Relaxed structures from a DFT study of these cases:
- a Si vacancy near the interface of nitrided SiO2 on 4H-SiC(11-20)
- a Si vacancy with added 4 H near the interface of nitrided SiO2 on 4H-SiC(11-20)

They can include metastable forms and reference structures, such as a clean host or a free molecule. Learned potentials proposed many of the starting structures, and made any amorphous part.

A periodic cell (C68H4N12O60Si106, charge +1, net moment 1 μB), relaxed in r2SCAN:
250
Lattice="10.6618 0 0 0 10.0772 0 0.2082 1.0451 27.3764" pbc="T T T"
Si 2.625 0.168 0.59
C 2.714 2.128 0.558
Si 0.938 2.878 0.627
Si 8.007 0.397 0.719
Si 9.939 5.383 0.674
Si 6.185 7.815 0.706
C 6.292 9.688 0.698
Si 6.259 2.851 0.776
N 0.864 4.64 0.847
Si 4.578 5.284 0.772
Si 0.924 7.839 0.761
N 0.995 9.602 0.846
N 7.844 2.148 0.905
N 6.202 4.604 0.896
N 4.613 7.035 0.908
N 9.999 7.134 0.896
C 0.031 2.125 2.128
C 8.923 4.665 2.12
C 3.607 9.656 2.125
Si 0.064 0.236 2.161
Si 5.364 0.262 2.193
C 5.337 2.144 2.242
Si 3.572 2.742 2.195
Si 8.902 2.775 2.168
C 3.571 4.639 2.217
Si 1.808 5.27 2.193
Si 7.154 5.282 2.192
C 1.862 7.151 2.214
C 7.192 7.17 2.152
Si 3.633 7.751 2.203
Si 8.967 7.797 2.173
C 8.951 9.698 2.154
Si 2.708 0.215 3.702
Si 8.058 0.245 3.726
C 2.683 2.115 3.724
C 8.053 2.148 3.747
Si 0.907 2.748 3.712
C 0.922 4.641 3.742
Si 9.81 5.28 3.717
C 9.817 7.18 3.747
Si 0.944 7.791 3.742
Si 6.285 7.796 3.728
C 0.927 9.683 3.735
C 6.274 9.688 3.726
Si 6.26 2.764 3.756
C 6.273 4.658 3.757
Si 4.482 5.271 3.755
C 4.504 7.172 3.767
Si 0.048 0.236 5.27
Si 5.382 0.236 5.264
C 5.37 2.131 5.287
C 10.701 2.129 5.27
Si 3.588 2.747 5.267
Si 8.928 2.758 5.28
C 3.592 4.637 5.289
C 8.927 4.647 5.27
Si 1.814 5.269 5.272
Si 7.152 5.279 5.284
C 1.828 7.166 5.278
C 7.161 7.174 5.282
Si 3.605 7.793 5.285
Si 8.936 7.797 5.277
C 3.602 9.682 5.263
C 8.933 9.685 5.275
C 2.706 2.128 6.82
C 8.036 2.133 6.826
Si 0.929 2.752 6.804
Si 6.26 2.757 6.815
C 0.928 4.64 6.816
C 6.262 4.646 6.827
Si 4.485 5.271 6.819
Si 9.816 5.275 6.807
C 4.489 7.168 6.835
C 9.819 7.17 6.82
Si 0.936 7.793 6.8
Si 6.261 7.798 6.81
C 0.935 9.681 6.82
C 6.265 9.684 6.811
Si 2.711 10.311 6.805
Si 8.042 10.317 6.809
Si 1.818 5.269 8.341
C 1.828 7.165 8.333
Si 8.923 7.795 8.345
Si 5.379 10.317 8.339
C 5.372 2.132 8.355
C 10.701 2.127 8.351
Si 3.596 2.753 8.356
Si 8.925 2.752 8.358
C 3.597 4.644 8.365
C 8.924 4.641 8.355
Si 7.151 5.276 8.356
C 7.148 7.171 8.362
Si 3.602 7.793 8.363
C 3.602 9.681 8.36
C 8.93 9.682 8.357
Si 10.706 10.315 8.353
Si 0.92 7.795 9.832
C 2.702 2.124 9.908
C 8.039 2.13 9.915
Si 0.923 2.741 9.886
Si 6.26 2.758 9.883
C 0.921 4.628 9.878
C 6.266 4.644 9.899
Si 4.492 5.265 9.898
Si 9.808 5.266 9.887
C 4.498 7.167 9.942
C 9.817 7.164 9.873
Si 6.262 7.817 9.907
C 0.937 9.679 9.907
C 6.269 9.691 9.882
Si 2.71 10.312 9.894
Si 8.053 10.314 9.896
C 7.287 7.116 11.311
C 1.792 7.163 11.328
C 10.712 2.118 11.439
C 5.368 2.165 11.422
Si 3.58 2.751 11.446
C 3.599 4.633 11.427
Si 1.817 5.247 11.387
Si 7.151 5.26 11.438
Si 3.541 7.811 11.415
Si 9.001 7.811 11.437
C 8.953 9.69 11.445
Si 5.382 10.332 11.393
Si 8.926 2.738 11.459
C 8.931 4.629 11.451
C 3.6 9.69 11.458
Si 10.727 10.305 11.461
Si 1.021 7.801 12.874
C 6.295 9.936 12.933
C 2.68 2.127 13.048
C 8.031 2.147 13.047
Si 0.903 2.7 13.003
Si 6.249 2.778 12.98
C 0.946 4.608 12.957
C 6.243 4.702 13.009
Si 4.423 5.228 13.008
Si 9.857 5.265 12.958
C 9.933 7.158 12.967
Si 2.724 10.334 13.009
Si 8.095 10.298 13.008
C 3.919 7.041 13.129
C 0.978 9.662 13.082
N 2.349 7.027 13.962
N 10.598 1.995 14.326
N 5.256 2.184 14.303
N 3.501 4.551 14.338
N 7.375 7.127 14.302
N 9.033 9.59 14.343
Si 1.937 5.304 14.361
Si 7.264 5.387 14.447
Si 8.958 7.837 14.423
Si 5.392 10.513 14.415
Si 3.65 2.826 14.503
Si 9.016 2.764 14.55
C 3.68 9.767 14.532
C 9.031 4.661 14.551
Si 10.621 10.323 14.576
Si 3.729 7.959 14.664
H 3.183 10.163 15.428
O 6.346 10.057 15.616
O 0.973 5.35 15.671
H 8.438 2.263 15.815
O 6.481 4.978 15.798
O 9.657 7.155 15.757
Si 10.001 5.546 15.91
O 3.161 2.484 16.03
O 4.17 7.386 16.078
O 0.479 9.87 16.077
O 4.199 4.672 17.119
Si 5.781 5.044 17.236
Si 6.468 10.015 17.201
Si 3.381 3.312 17.436
O 9.627 5.064 17.399
Si 4.721 7.608 17.599
O 7.87 9.36 17.579
Si 0.585 9.947 17.722
O 6.478 1.431 17.752
O 5.909 6.544 17.812
O 5.246 9.12 17.759
O 0.482 1.426 18.112
O 1.945 3.587 18.089
O 6.467 3.989 18.231
O 2.005 9.355 18.223
O 4.278 2.498 18.516
O 3.533 7.327 18.64
O 10.139 9.14 18.599
Si 5.889 2.562 18.717
Si 0.996 2.651 19.019
Si 9.925 5.016 18.996
Si 8.581 9.272 19.028
O 0.478 6.038 19.342
O 10.36 3.519 19.425
Si 2.758 8.527 19.408
O 7.913 8 19.764
O 8.648 5.475 19.886
O 8.301 10.567 19.967
O 3.894 9.429 20.104
O 6.364 2.327 20.22
O 1.868 2.143 20.274
O 1.771 7.942 20.543
Si 0.67 6.791 20.773
Si 8.438 6.843 20.757
Si 7.243 1.198 20.983
O 9.896 7.391 21.235
Si 4.568 9.826 21.518
O 6.16 10.157 21.463
Si 2.369 1.849 21.773
O 3.785 1.095 21.928
O 1.053 5.72 21.928
O 7.451 6.608 22.001
O 8.088 1.959 22.135
O 1.19 0.97 22.465
O 4.307 8.597 22.532
O 2.607 3.205 22.626
O 9.692 4.127 22.653
O 7.008 4.212 22.936
Si 8.339 3.283 23.049
Si 0.186 5.165 23.186
Si 6.836 5.792 23.278
O 5.301 6.308 23.539
Si 4.94 7.883 23.836
O 10.179 6.386 23.976
O 6.394 8.534 24.049
Si 1.021 10.84 24.062
Si 2.302 3.401 24.204
O 1.193 4.556 24.285
O 10.131 10.721 24.424
O 1.906 9.583 24.518
O 8.593 2.796 24.58
O 7.688 5.993 24.65
O 1.644 2.057 24.816
O 7.555 10.532 25.013
O 3.602 3.741 25.084
Si 9.09 6.669 25.113
O 4.007 8.218 25.129
O 8.882 8.269 25.059
Si 8.896 1.333 25.191
Si 7.425 8.942 25.195
Si 2.846 9.167 25.762
Si 4.038 3.991 26.613
O 9.52 6.12 26.577
O 6.891 8.4 26.617
O 3.388 10.485 26.611
O 9.17 1.309 26.78
O 5.59 3.471 26.827
H 0.398 3.608 26.773
O 4.104 5.619 26.842
O 1.882 8.363 26.789
H 5.961 11.079 27.184

A periodic cell (C68H4N12O60Si106, charge -1, net moment 1 μB), relaxed in r2SCAN:
250
Lattice="10.6618 0 0 0 10.0772 0 0.2082 1.0451 27.3764" pbc="T T T"
Si 2.631 0.168 0.599
C 2.718 2.13 0.56
Si 0.942 2.88 0.637
Si 8.011 0.401 0.728
Si 9.945 5.385 0.684
Si 6.193 7.816 0.712
C 6.297 9.69 0.7
Si 6.262 2.853 0.784
Si 4.582 5.286 0.778
Si 0.931 7.84 0.771
N 1 9.604 0.846
N 7.848 2.152 0.907
N 0.871 4.643 0.85
N 6.207 4.606 0.895
N 4.618 7.038 0.902
N 10.004 7.136 0.896
C 0.035 2.127 2.13
C 8.928 4.668 2.122
C 7.199 7.171 2.149
C 3.613 9.659 2.125
Si 0.07 0.238 2.171
Si 5.37 0.263 2.201
C 5.341 2.147 2.243
Si 3.576 2.745 2.204
Si 8.905 2.777 2.178
C 3.577 4.642 2.217
Si 1.813 5.272 2.205
Si 7.158 5.284 2.199
C 1.868 7.153 2.217
Si 3.64 7.753 2.208
Si 8.974 7.799 2.182
C 8.956 9.7 2.155
Si 2.712 0.219 3.712
Si 8.063 0.248 3.738
C 2.687 2.118 3.724
C 8.057 2.151 3.749
Si 0.911 2.752 3.725
C 0.928 4.645 3.746
Si 9.815 5.283 3.73
C 9.823 7.185 3.747
Si 6.292 7.799 3.734
C 0.931 9.687 3.737
C 6.279 9.691 3.725
Si 6.264 2.768 3.765
C 6.279 4.661 3.756
Si 4.488 5.274 3.764
C 4.51 7.176 3.762
Si 0.95 7.794 3.756
Si 0.053 0.24 5.286
Si 5.387 0.24 5.274
C 0.043 2.134 5.273
C 5.374 2.136 5.286
Si 3.592 2.752 5.278
Si 8.931 2.762 5.294
C 3.597 4.641 5.287
C 8.932 4.652 5.273
Si 1.819 5.273 5.288
Si 7.157 5.284 5.294
C 1.833 7.171 5.283
C 7.168 7.178 5.271
Si 3.612 7.797 5.291
Si 8.942 7.8 5.29
C 3.606 9.686 5.26
C 8.938 9.689 5.277
C 2.708 2.134 6.816
C 8.041 2.138 6.828
Si 0.932 2.758 6.821
Si 6.263 2.762 6.828
C 0.934 4.646 6.821
C 6.268 4.651 6.824
Si 4.49 5.277 6.829
Si 9.822 5.281 6.825
C 4.496 7.174 6.82
C 9.827 7.175 6.82
Si 0.942 7.797 6.824
Si 6.272 7.8 6.813
C 0.938 9.686 6.823
C 6.269 9.688 6.807
Si 2.714 10.317 6.816
Si 8.047 10.32 6.826
C 1.833 7.173 8.345
C 7.159 7.178 8.338
C 5.374 2.136 8.351
C 10.706 2.134 8.356
Si 3.598 2.76 8.367
Si 8.928 2.759 8.377
C 3.601 4.649 8.357
C 8.932 4.648 8.359
Si 1.824 5.278 8.363
Si 7.156 5.285 8.37
Si 3.608 7.799 8.362
Si 8.936 7.796 8.367
C 3.603 9.689 8.352
C 8.935 9.687 8.36
Si 5.381 10.32 8.35
Si 10.71 10.317 8.375
C 2.704 2.136 9.904
C 8.038 2.132 9.914
Si 0.926 2.755 9.907
Si 6.26 2.767 9.894
C 0.933 4.643 9.892
C 6.269 4.646 9.893
Si 4.498 5.279 9.901
Si 9.816 5.276 9.912
C 4.502 7.178 9.89
C 9.836 7.171 9.885
Si 0.945 7.795 9.887
Si 6.27 7.808 9.897
C 0.94 9.685 9.915
C 6.27 9.691 9.876
Si 2.712 10.32 9.905
Si 8.05 10.314 9.915
C 7.27 7.107 11.271
C 10.707 2.125 11.44
C 5.37 2.169 11.416
C 3.615 4.653 11.424
Si 1.834 5.272 11.427
C 1.839 7.179 11.394
Si 3.622 7.811 11.429
C 3.602 9.704 11.441
C 8.942 9.687 11.449
Si 5.38 10.34 11.397
Si 8.921 2.742 11.476
Si 3.588 2.772 11.452
C 8.93 4.628 11.451
Si 7.151 5.275 11.457
Si 8.973 7.798 11.462
Si 10.718 10.305 11.482
C 6.279 9.935 12.934
C 2.671 2.147 13.034
Si 0.896 2.724 13.013
Si 6.253 2.784 12.992
C 0.941 4.629 12.969
C 6.274 4.674 13.017
Si 4.496 5.287 12.99
Si 9.846 5.285 12.97
C 4.371 7.13 12.984
C 9.905 7.169 12.96
Si 0.999 7.786 12.969
Si 2.711 10.34 13.004
Si 8.084 10.274 13.036
C 8.028 2.129 13.052
C 0.961 9.675 13.074
N 2.035 7.112 14.232
N 10.59 1.996 14.323
N 5.219 2.185 14.283
N 3.503 4.626 14.309
Si 1.903 5.371 14.402
N 7.392 7.108 14.418
N 9.026 9.574 14.361
Si 5.342 10.501 14.393
Si 9.011 2.774 14.547
Si 3.64 2.888 14.47
Si 7.261 5.449 14.477
Si 3.62 7.846 14.492
Si 8.911 7.781 14.468
C 3.658 9.707 14.49
C 9.029 4.656 14.554
Si 10.601 10.32 14.56
H 3.131 10.062 15.386
O 6.345 10.151 15.599
O 0.967 5.124 15.731
O 9.808 7.133 15.736
H 8.439 2.261 15.813
O 6.466 4.83 15.78
Si 10.025 5.513 15.898
O 4.169 7.326 15.928
O 3.126 2.522 15.997
O 0.468 9.901 16.081
O 4.17 4.671 17.134
Si 5.767 5.012 17.193
Si 6.426 9.998 17.166
Si 3.343 3.316 17.407
O 9.575 5.061 17.401
Si 4.681 7.567 17.431
O 7.821 9.336 17.579
O 5.879 6.527 17.74
O 5.19 9.084 17.653
Si 0.559 9.958 17.706
O 6.439 1.375 17.828
O 0.426 1.428 18.136
O 1.919 3.581 18.102
O 6.416 3.979 18.256
O 1.983 9.404 18.252
O 4.227 2.481 18.497
O 3.486 7.315 18.498
O 10.114 9.144 18.591
Si 5.834 2.55 18.718
Si 0.961 2.656 19.013
Si 9.897 5.017 18.973
Si 8.555 9.281 19.005
O 0.462 6.031 19.323
Si 2.775 8.495 19.335
O 10.335 3.53 19.446
O 7.912 8.023 19.796
O 8.644 5.486 19.905
O 8.28 10.582 19.951
O 3.947 9.336 20.066
O 6.3 2.327 20.241
O 1.825 2.15 20.284
O 1.813 7.901 20.504
Si 0.684 6.782 20.739
Si 8.455 6.86 20.759
Si 7.215 1.202 20.958
O 9.922 7.394 21.235
Si 4.57 9.783 21.477
O 6.157 10.144 21.468
Si 2.358 1.828 21.754
O 3.755 1.039 21.87
O 1.058 5.712 21.909
O 7.484 6.624 22.026
O 8.068 1.958 22.12
O 1.18 0.967 22.477
O 4.31 8.582 22.532
O 2.645 3.165 22.632
O 9.695 4.115 22.646
O 7.015 4.217 22.935
Si 8.338 3.275 23.031
Si 0.193 5.157 23.163
Si 6.853 5.796 23.28
O 5.315 6.305 23.546
Si 4.946 7.88 23.835
O 10.188 6.367 23.975
O 6.398 8.532 24.056
Si 1.027 10.838 24.071
Si 2.316 3.388 24.198
O 1.206 4.543 24.256
O 10.139 10.714 24.442
O 1.914 9.581 24.524
O 8.594 2.788 24.565
O 7.696 5.985 24.662
O 1.649 2.054 24.825
O 8.89 8.26 25.05
O 7.563 10.524 25.012
O 3.605 3.741 25.089
Si 9.102 6.66 25.114
O 4.012 8.217 25.13
Si 8.898 1.334 25.193
Si 7.434 8.935 25.198
Si 2.855 9.167 25.77
Si 4.041 3.991 26.621
O 9.535 6.122 26.578
O 6.905 8.4 26.621
O 3.394 10.488 26.612
O 9.168 1.318 26.78
O 5.594 3.473 26.829
H 0.408 3.616 26.777
O 4.11 5.62 26.842
O 1.888 8.365 26.793
H 5.967 11.081 27.185

A periodic cell (C68H4N12O60Si106, net moment 2 μB), relaxed in r2SCAN:
250
Lattice="10.6618 0 0 0 10.0772 0 0.2082 1.0451 27.3764" pbc="T T T"
Si 2.623 0.167 0.593
C 2.712 2.128 0.558
Si 0.935 2.877 0.63
Si 8.004 0.398 0.722
Si 9.937 5.383 0.677
Si 6.183 7.815 0.706
C 6.29 9.688 0.697
Si 6.256 2.851 0.779
N 0.862 4.64 0.845
Si 4.576 5.284 0.775
Si 0.923 7.838 0.762
N 0.993 9.602 0.843
N 7.841 2.148 0.904
N 6.2 4.603 0.893
N 4.61 7.036 0.904
N 9.997 7.134 0.893
C 0.028 2.124 2.126
C 8.921 4.665 2.119
C 7.191 7.169 2.147
C 3.605 9.656 2.124
Si 0.062 0.235 2.163
Si 5.362 0.261 2.196
C 5.334 2.144 2.241
Si 3.569 2.742 2.198
Si 8.899 2.774 2.171
C 3.569 4.639 2.215
Si 1.805 5.27 2.196
Si 7.151 5.282 2.193
C 1.86 7.15 2.212
Si 3.631 7.75 2.204
Si 8.966 7.796 2.174
C 8.949 9.697 2.152
Si 2.705 0.215 3.706
Si 8.055 0.245 3.73
C 2.68 2.114 3.723
C 8.05 2.148 3.745
Si 0.904 2.748 3.716
C 0.92 4.641 3.74
Si 9.807 5.28 3.721
C 9.815 7.181 3.743
Si 0.942 7.79 3.744
Si 6.283 7.796 3.728
C 0.924 9.683 3.733
C 6.272 9.688 3.724
Si 6.257 2.764 3.759
C 6.271 4.658 3.754
Si 4.48 5.271 3.758
C 4.502 7.172 3.764
Si 0.045 0.236 5.275
Si 5.38 0.236 5.268
C 5.367 2.131 5.285
C 10.697 2.129 5.269
Si 3.586 2.747 5.271
Si 8.924 2.758 5.285
C 3.589 4.637 5.286
C 8.924 4.647 5.269
Si 1.811 5.269 5.276
Si 7.149 5.279 5.286
C 1.825 7.166 5.275
C 7.159 7.174 5.271
Si 3.603 7.793 5.287
Si 8.933 7.796 5.28
C 3.599 9.681 5.261
C 8.93 9.685 5.273
C 2.703 2.128 6.817
C 8.034 2.134 6.825
Si 0.925 2.752 6.81
Si 6.257 2.758 6.82
C 0.925 4.64 6.813
C 6.26 4.646 6.823
Si 4.483 5.271 6.823
Si 9.813 5.276 6.813
C 4.487 7.168 6.829
C 9.817 7.171 6.816
Si 0.933 7.792 6.804
Si 6.261 7.797 6.807
C 0.932 9.681 6.818
C 6.262 9.684 6.807
Si 2.708 10.311 6.81
Si 8.039 10.317 6.815
C 10.698 2.128 8.349
Si 1.815 5.27 8.345
C 1.827 7.165 8.328
C 7.142 7.174 8.341
Si 5.378 10.316 8.345
C 5.369 2.131 8.353
Si 3.594 2.753 8.361
Si 8.921 2.755 8.366
C 3.594 4.644 8.361
C 8.921 4.643 8.353
Si 7.146 5.28 8.36
Si 3.601 7.791 8.365
Si 8.919 7.793 8.351
C 3.599 9.68 8.357
C 8.927 9.683 8.356
Si 10.702 10.315 8.359
Si 0.914 7.793 9.834
C 2.699 2.124 9.906
C 8.036 2.131 9.914
Si 0.919 2.743 9.891
Si 6.257 2.761 9.888
C 0.918 4.629 9.875
C 6.264 4.642 9.895
Si 4.493 5.266 9.9
Si 9.803 5.272 9.895
C 4.496 7.167 9.932
C 9.818 7.168 9.87
Si 6.269 7.808 9.902
C 0.934 9.68 9.905
C 6.266 9.689 9.88
Si 2.707 10.311 9.898
Si 8.049 10.313 9.906
C 7.278 7.111 11.278
C 1.793 7.164 11.324
C 10.707 2.118 11.437
C 5.367 2.165 11.421
Si 3.581 2.752 11.447
C 3.597 4.634 11.423
Si 1.815 5.25 11.389
Si 7.147 5.281 11.446
Si 3.54 7.809 11.412
Si 8.979 7.8 11.447
C 8.945 9.688 11.447
Si 5.384 10.331 11.4
Si 8.92 2.745 11.467
C 8.927 4.63 11.451
C 3.599 9.689 11.455
Si 10.717 10.303 11.466
Si 1.004 7.797 12.872
C 6.291 9.94 12.94
C 2.675 2.127 13.044
Si 0.897 2.703 13.004
Si 6.252 2.798 12.986
C 0.943 4.611 12.952
C 6.246 4.711 13.014
Si 4.437 5.229 13.005
Si 9.848 5.282 12.964
C 9.927 7.167 12.967
Si 2.718 10.333 13.008
Si 8.091 10.293 13.024
C 8.03 2.152 13.05
C 3.921 7.039 13.121
C 0.975 9.662 13.08
N 2.344 7.027 13.957
N 10.594 1.996 14.324
N 5.248 2.189 14.297
N 3.505 4.552 14.331
Si 1.941 5.301 14.353
N 7.378 7.135 14.374
N 9.028 9.591 14.351
Si 5.389 10.523 14.409
Si 3.648 2.831 14.495
Si 9.014 2.786 14.55
Si 7.256 5.47 14.467
Si 8.903 7.81 14.451
C 3.681 9.766 14.529
C 9.037 4.677 14.555
Si 10.604 10.32 14.57
Si 3.73 7.955 14.651
H 3.179 10.158 15.424
O 6.341 10.098 15.624
O 1.002 5.305 15.68
O 9.776 7.178 15.735
H 8.44 2.275 15.814
O 6.472 4.875 15.779
Si 10.028 5.564 15.892
O 3.154 2.483 16.025
O 4.148 7.38 16.074
O 0.484 9.885 16.078
O 4.196 4.667 17.129
Si 5.79 5.015 17.207
Si 6.473 10.008 17.197
Si 3.377 3.308 17.426
O 9.641 5.082 17.391
Si 4.735 7.586 17.576
O 7.882 9.366 17.577
Si 0.589 9.943 17.713
O 6.476 1.407 17.798
O 5.92 6.52 17.78
O 5.264 9.095 17.755
O 0.485 1.417 18.128
O 1.944 3.586 18.091
O 6.454 3.981 18.249
O 2.009 9.347 18.221
O 4.265 2.486 18.514
O 3.556 7.318 18.64
O 10.148 9.142 18.609
Si 5.874 2.557 18.726
Si 0.994 2.654 19.015
Si 9.933 5.023 18.977
Si 8.587 9.28 19.022
O 0.492 6.035 19.344
O 10.359 3.525 19.423
Si 2.773 8.518 19.393
O 7.921 8.013 19.772
O 8.661 5.483 19.882
O 8.302 10.573 19.97
O 3.902 9.428 20.098
O 6.343 2.329 20.239
O 1.862 2.155 20.282
O 1.792 7.936 20.541
Si 8.452 6.849 20.75
Si 0.683 6.791 20.767
Si 7.239 1.2 20.979
O 9.91 7.392 21.236
Si 4.57 9.826 21.51
O 6.162 10.156 21.472
Si 2.369 1.851 21.77
O 3.781 1.09 21.928
O 1.062 5.724 21.932
O 7.467 6.611 22
O 8.087 1.961 22.135
O 1.189 0.975 22.469
O 4.307 8.598 22.53
O 2.614 3.202 22.631
O 9.695 4.129 22.654
O 7.012 4.216 22.935
Si 8.342 3.284 23.045
Si 0.19 5.168 23.184
Si 6.843 5.797 23.271
O 5.307 6.311 23.532
Si 4.941 7.885 23.831
O 10.182 6.387 23.978
O 6.394 8.536 24.048
Si 1.023 10.843 24.064
Si 2.303 3.401 24.206
O 1.194 4.556 24.285
O 10.133 10.722 24.428
O 1.907 9.585 24.518
O 8.595 2.798 24.577
O 7.689 5.996 24.649
O 1.644 2.059 24.82
O 7.556 10.533 25.008
O 3.602 3.742 25.086
Si 9.091 6.671 25.113
O 4.007 8.218 25.125
O 8.882 8.271 25.057
Si 8.895 1.336 25.191
Si 7.425 8.944 25.195
Si 2.847 9.167 25.763
Si 4.036 3.99 26.618
O 9.519 6.121 26.576
O 6.889 8.403 26.614
O 3.388 10.485 26.61
O 9.166 1.311 26.779
O 5.588 3.471 26.827
H 0.398 3.609 26.774
O 4.102 5.619 26.841
O 1.88 8.363 26.786
H 5.959 11.08 27.183
